Relaxed structures from a DFT study of Re on Hf's site in HfO2 (P21/c)

They can include metastable forms and reference structures, such as a clean host or a free molecule. Learned potentials proposed many of the starting structures, and made any amorphous part.

A periodic cell (Hf47O96Re, charge +1, net moment 2 μB), relaxed in r2SCAN:
144
Lattice="-4.2421 10.3633 -5.2226 4.2421 10.3633 5.2226 11.0983 -5.1817 -5.2226" pbc="T T T"
Hf 7.751 7.546 -8.915
O 6.222 6.375 -7.848
O 6.718 3.979 -7.682
O 6.669 9.094 -7.716
O 8.485 1.73 -7.017
O 3.377 6.908 -7.019
O 8.46 6.851 -7.001
Hf 5.105 2.821 -6.745
Hf -0.018 7.989 -6.746
Hf 5.085 8.003 -6.744
Hf 7.309 0.219 -6.304
Hf 2.198 5.399 -6.309
Re 7.296 5.405 -6.281
Hf 2.193 10.586 -6.315
Hf 7.312 10.579 -6.311
O 8.927 4.357 -6.081
O 9.035 -0.856 -6.037
O 3.925 4.313 -6.024
O -1.196 9.498 -6.035
O 3.921 9.509 -6.041
O 9.026 9.485 -6.03
O 5.779 6.484 -5.369
O 10.839 -3.846 -5.3
O 10.853 1.336 -5.337
O 5.745 1.371 -5.325
O 0.63 6.516 -5.33
O 10.842 6.51 -5.338
O 0.623 11.7 -5.335
O 5.743 11.701 -5.334
O 10.851 11.69 -5.34
O 6.292 3.909 -5.148
O 1.12 9.033 -5.112
O 6.215 9.02 -5.109
O 8.027 6.051 -4.526
O 8.052 0.86 -4.404
O 2.95 6.059 -4.413
O -2.175 11.228 -4.412
O 2.938 11.238 -4.417
O 8.049 11.221 -4.409
Hf 9.779 -0.22 -4.138
Hf 4.649 4.962 -4.133
Hf 9.784 4.977 -4.136
Hf -0.451 10.15 -4.137
Hf 4.653 10.158 -4.133
Hf 9.777 10.151 -4.136
Hf 9.778 15.322 -4.135
Hf 6.889 2.38 -3.697
Hf 11.983 2.37 -3.701
Hf 1.76 7.563 -3.698
Hf 6.868 7.581 -3.697
Hf 11.994 7.558 -3.697
Hf 1.762 12.742 -3.699
Hf 6.883 12.736 -3.695
Hf 12.002 12.733 -3.703
O 8.623 -1.754 -3.429
O 3.485 3.454 -3.424
O 8.599 3.48 -3.436
O -1.62 8.631 -3.427
O 3.484 8.645 -3.422
O 8.602 8.626 -3.432
O -1.641 13.798 -3.404
O 3.482 13.829 -3.415
O 8.636 13.803 -3.422
O 5.307 1.257 -2.723
O 10.415 1.252 -2.726
O 5.304 6.446 -2.744
O 10.407 6.432 -2.736
O 0.175 6.452 -2.716
O 0.189 11.621 -2.723
O 5.31 11.621 -2.721
O 10.424 11.637 -2.723
O 5.307 16.8 -2.723
O 5.801 -1.257 -2.5
O 0.68 3.932 -2.498
O 5.796 3.926 -2.515
O 10.913 3.929 -2.504
O 0.682 9.11 -2.496
O 5.804 9.104 -2.5
O 10.903 9.113 -2.498
O 0.67 14.283 -2.494
O 5.805 14.288 -2.498
O 2.498 1.725 -1.799
O 7.62 1.733 -1.813
O 12.723 1.723 -1.803
O 2.5 6.904 -1.802
O 7.638 6.874 -1.846
O 12.718 6.915 -1.792
O 2.504 12.088 -1.8
O 7.626 12.094 -1.796
O 2.503 17.266 -1.804
Hf -0.892 2.809 -1.518
Hf 4.221 2.804 -1.524
Hf 9.343 2.81 -1.523
Hf -0.9 7.982 -1.54
Hf 4.22 7.989 -1.522
Hf 9.341 7.991 -1.524
Hf -0.892 13.161 -1.51
Hf 4.227 13.175 -1.52
Hf 1.326 0.215 -1.082
Hf 1.326 5.398 -1.086
Hf 6.442 5.395 -1.093
Hf 11.559 5.395 -1.084
Hf 1.331 10.586 -1.095
Hf 6.443 10.585 -1.084
Hf 1.327 15.759 -1.093
O 3.045 4.31 -0.804
O 8.164 4.31 -0.81
O 13.281 4.316 -0.808
O 3.038 9.491 -0.806
O 8.162 9.493 -0.813
O 3.048 14.678 -0.805
O 4.868 6.511 -0.12
O 9.992 6.521 -0.114
O 4.863 11.698 -0.106
O 0.249 3.839 0.116
O 5.362 3.848 0.11
O 10.481 3.847 0.114
O 0.172 9.033 0.095
O 5.356 9.029 0.111
O 10.477 9.038 0.115
O 0.243 14.201 0.11
O 5.363 14.212 0.115
O 0.244 19.384 0.123
O 2.06 6.038 0.819
O 12.301 6.037 0.825
O 7.189 6.06 0.793
O 2.052 11.219 0.815
O 7.179 11.229 0.811
O 2.062 16.408 0.812
Hf 3.783 4.958 1.09
Hf 8.903 4.964 1.087
Hf 3.785 10.145 1.092
Hf 8.9 10.147 1.093
Hf 3.789 15.328 1.09
Hf 6.005 7.555 1.52
Hf 11.117 7.554 1.523
Hf 5.999 12.735 1.527
O 2.603 8.635 1.796
O 7.727 8.642 1.802
O 2.614 13.816 1.803
O 4.432 6.435 2.492
O 4.423 11.619 2.513
O 4.919 9.106 2.726
Hf 3.351 7.983 3.696

A periodic cell (Hf47O96Re, net moment 3 μB), relaxed in r2SCAN:
144
Lattice="-4.2421 10.3633 -5.2226 4.2421 10.3633 5.2226 11.0983 -5.1817 -5.2226" pbc="T T T"
Hf 7.75 7.545 -8.925
O 6.175 6.436 -7.946
O 6.666 3.926 -7.711
O 6.671 9.106 -7.726
O 8.492 1.721 -7.018
O 3.374 6.912 -7.033
O 8.481 6.907 -7.02
Hf 5.085 2.834 -6.724
Hf -0.014 7.948 -6.736
Hf 5.093 7.988 -6.747
Hf 7.303 0.221 -6.305
Hf 2.163 5.437 -6.308
Hf 7.306 5.397 -6.303
Hf 2.204 10.559 -6.308
Hf 7.315 10.577 -6.317
O 9.029 -0.865 -6.032
O 3.893 4.339 -5.997
O 9.034 4.316 -6.034
O -1.174 9.491 -6.035
O 3.936 9.505 -6.036
O 9.035 9.501 -6.036
O 0.494 6.376 -5.487
O 10.856 1.324 -5.355
O 10.86 -3.849 -5.337
O 5.736 1.347 -5.33
O 5.735 6.523 -5.33
O 10.859 6.515 -5.334
O 0.633 11.668 -5.334
O 5.738 11.699 -5.341
O 10.843 11.698 -5.33
O 6.211 3.865 -5.097
O 1.128 8.92 -5.078
O 6.245 9.032 -5.111
O 8.047 0.869 -4.408
O 8.052 6.047 -4.408
O 2.87 6.129 -4.384
O -2.165 11.215 -4.408
O 2.936 11.207 -4.405
O 8.047 11.235 -4.409
Hf 9.77 -0.218 -4.138
Hf 4.609 4.998 -4.124
Hf 9.776 4.963 -4.136
Hf -0.438 10.112 -4.145
Hf 4.683 10.17 -4.147
Hf 9.77 10.152 -4.13
Hf 9.776 15.331 -4.137
Hf 6.863 2.38 -3.699
Hf 11.994 2.371 -3.706
Hf 6.879 7.555 -3.704
Hf 11.997 7.565 -3.699
Hf 1.762 12.722 -3.696
Hf 11.986 12.732 -3.695
Hf 6.881 12.751 -3.697
Re 1.845 7.649 -3.508
O 8.603 -1.723 -3.424
O 3.469 3.469 -3.409
O 8.593 3.455 -3.425
O -1.625 8.637 -3.407
O 3.526 8.645 -3.421
O 8.598 8.637 -3.424
O -1.63 13.812 -3.425
O 3.485 13.808 -3.43
O 8.593 13.838 -3.405
O 0.223 6.481 -2.764
O 5.318 16.816 -2.77
O 5.297 1.257 -2.722
O 10.418 1.257 -2.733
O 10.419 6.439 -2.73
O 5.3 6.453 -2.717
O 0.19 11.593 -2.718
O 5.315 11.629 -2.727
O 10.413 11.626 -2.715
O 5.794 -1.257 -2.49
O 0.678 3.938 -2.504
O 5.783 3.934 -2.498
O 10.909 3.924 -2.506
O 0.74 9.097 -2.497
O 5.807 9.119 -2.495
O 10.909 9.11 -2.496
O 0.679 14.273 -2.499
O 5.785 14.305 -2.499
O 2.501 1.726 -1.794
O 7.605 1.72 -1.796
O 12.727 1.725 -1.805
O 2.54 6.893 -1.796
O 7.609 6.912 -1.796
O 12.73 6.906 -1.802
O 2.511 12.073 -1.807
O 7.613 12.11 -1.789
O 2.473 17.27 -1.803
Hf -0.894 2.811 -1.532
Hf 4.227 2.798 -1.521
Hf 9.334 2.804 -1.532
Hf -0.894 7.982 -1.526
Hf 4.286 8.004 -1.494
Hf 9.337 7.989 -1.525
Hf -0.893 13.163 -1.522
Hf 4.225 13.175 -1.52
Hf 1.338 0.212 -1.082
Hf 1.322 5.376 -1.094
Hf 6.443 5.391 -1.089
Hf 11.554 5.397 -1.096
Hf 1.341 10.588 -1.074
Hf 6.454 10.596 -1.085
Hf 1.318 15.75 -1.083
O 3.049 4.314 -0.811
O 8.165 4.316 -0.82
O 13.277 4.31 -0.81
O 3.056 9.481 -0.807
O 8.169 9.507 -0.813
O 3.006 14.632 -0.805
O 4.871 6.513 -0.109
O 9.986 6.514 -0.13
O 4.866 11.686 -0.115
O 0.252 3.846 0.105
O 5.356 3.831 0.113
O 10.476 3.844 0.107
O 0.246 9.022 0.106
O 5.375 9.027 0.116
O 10.472 9.032 0.115
O 0.233 14.208 0.116
O 5.36 14.187 0.111
O 0.251 19.388 0.118
O 2.068 6.045 0.799
O 7.175 6.031 0.814
O 12.299 6.05 0.799
O 2.073 11.227 0.813
O 7.18 11.23 0.818
O 2.052 16.404 0.815
Hf 3.787 4.954 1.09
Hf 8.904 4.96 1.083
Hf 3.795 10.144 1.093
Hf 8.898 10.138 1.1
Hf 3.808 15.353 1.062
Hf 6.009 7.545 1.533
Hf 11.125 7.556 1.511
Hf 5.999 12.736 1.523
O 2.614 8.636 1.799
O 7.727 8.625 1.795
O 2.616 13.821 1.8
O 4.417 6.426 2.498
O 4.435 11.619 2.5
O 4.925 9.105 2.726
Hf 3.354 7.985 3.7

A periodic cell (Hf47O96Re, charge -1, net moment 2 μB), relaxed in r2SCAN:
144
Lattice="-4.2421 10.3633 -5.2226 4.2421 10.3633 5.2226 11.0983 -5.1817 -5.2226" pbc="T T T"
Hf 7.753 7.542 -8.927
O 6.176 6.436 -7.951
O 6.662 3.929 -7.718
O 6.672 9.108 -7.726
O 8.465 1.747 -7.003
O 3.38 6.914 -7.044
O 8.481 6.911 -7.019
Hf 5.091 2.826 -6.731
Hf -0.01 7.954 -6.733
Hf 5.095 7.989 -6.746
Hf 7.308 0.227 -6.306
Hf 2.18 5.443 -6.293
Hf 7.312 5.393 -6.303
Hf 2.194 10.551 -6.302
Hf 7.308 10.579 -6.31
O 9.034 -0.856 -6.036
O 3.906 4.328 -6.021
O 9.035 4.322 -6.031
O -1.191 9.479 -6.031
O 3.939 9.509 -6.044
O 9.035 9.505 -6.04
O 0.496 6.383 -5.479
O 10.858 -3.85 -5.337
O 5.733 1.342 -5.33
O 10.848 1.332 -5.321
O 5.748 6.523 -5.337
O 10.857 6.519 -5.335
O 0.627 11.677 -5.335
O 5.744 11.71 -5.336
O 10.842 11.696 -5.333
O 6.221 3.857 -5.105
O 1.125 8.957 -5.114
O 6.251 9.032 -5.114
O 8.041 0.862 -4.401
O 8.053 6.047 -4.405
O 2.919 6.103 -4.418
O -2.165 11.213 -4.407
O 2.933 11.217 -4.409
O 8.046 11.23 -4.404
Hf 9.772 -0.215 -4.135
Hf 4.601 5.002 -4.139
Hf 9.774 4.96 -4.138
Hf -0.425 10.099 -4.14
Hf 4.668 10.144 -4.135
Hf 9.77 10.15 -4.134
Hf 9.774 15.328 -4.137
Hf 6.86 2.381 -3.695
Hf 11.989 2.369 -3.7
Hf 6.872 7.555 -3.702
Hf 12.001 7.569 -3.699
Hf 1.762 12.725 -3.7
Hf 6.872 12.746 -3.694
Hf 11.989 12.732 -3.691
Re 1.807 7.624 -3.501
O 8.607 -1.728 -3.431
O 3.48 3.451 -3.417
O 8.594 3.452 -3.424
O -1.635 8.636 -3.411
O 3.548 8.649 -3.416
O 8.603 8.632 -3.429
O -1.631 13.814 -3.428
O 3.485 13.816 -3.426
O 8.595 13.827 -3.417
O 5.319 16.818 -2.768
O 5.297 1.25 -2.721
O 10.413 1.255 -2.72
O 0.106 6.438 -2.687
O 5.305 6.444 -2.715
O 10.424 6.439 -2.731
O 0.187 11.618 -2.727
O 5.311 11.622 -2.721
O 10.407 11.622 -2.72
O 5.798 -1.26 -2.505
O 0.693 3.921 -2.504
O 5.789 3.928 -2.493
O 10.905 3.923 -2.499
O 0.704 9.144 -2.477
O 5.833 9.114 -2.488
O 10.911 9.113 -2.498
O 0.677 14.285 -2.501
O 5.787 14.302 -2.497
O 2.502 1.721 -1.794
O 7.603 1.724 -1.793
O 12.724 1.729 -1.797
O 2.509 6.901 -1.764
O 7.616 6.907 -1.798
O 12.728 6.914 -1.795
O 2.509 12.08 -1.806
O 7.614 12.104 -1.79
O 2.474 17.27 -1.806
Hf -0.89 2.813 -1.532
Hf 4.226 2.802 -1.522
Hf 9.328 2.803 -1.525
Hf -0.874 7.981 -1.533
Hf 4.255 8.008 -1.521
Hf 9.339 7.99 -1.529
Hf -0.891 13.167 -1.526
Hf 4.225 13.181 -1.517
Hf 1.339 0.211 -1.08
Hf 1.308 5.388 -1.102
Hf 6.438 5.395 -1.091
Hf 11.553 5.398 -1.096
Hf 1.332 10.594 -1.082
Hf 6.448 10.591 -1.086
Hf 1.325 15.753 -1.082
O 3.047 4.315 -0.816
O 8.164 4.319 -0.815
O 13.278 4.316 -0.816
O 3.048 9.491 -0.801
O 8.171 9.505 -0.815
O 3.008 14.636 -0.802
O 4.869 6.514 -0.113
O 9.986 6.516 -0.131
O 4.865 11.689 -0.112
O 0.247 3.842 0.106
O 5.357 3.836 0.113
O 10.476 3.851 0.112
O 0.249 9.024 0.118
O 5.366 9.027 0.111
O 10.474 9.03 0.109
O 0.235 14.207 0.114
O 5.364 14.19 0.114
O 0.246 19.386 0.116
O 2.059 6.038 0.81
O 7.176 6.038 0.813
O 12.297 6.045 0.799
O 2.071 11.23 0.822
O 7.178 11.222 0.818
O 2.049 16.401 0.818
Hf 3.782 4.961 1.084
Hf 8.905 4.964 1.088
Hf 3.79 10.143 1.091
Hf 8.9 10.137 1.096
Hf 3.823 15.367 1.079
Hf 6.004 7.548 1.527
Hf 11.125 7.556 1.509
Hf 6 12.735 1.523
O 2.613 8.633 1.8
O 7.725 8.628 1.795
O 2.621 13.825 1.802
O 4.415 6.433 2.494
O 4.433 11.617 2.501
O 4.924 9.106 2.724
Hf 3.355 7.984 3.699
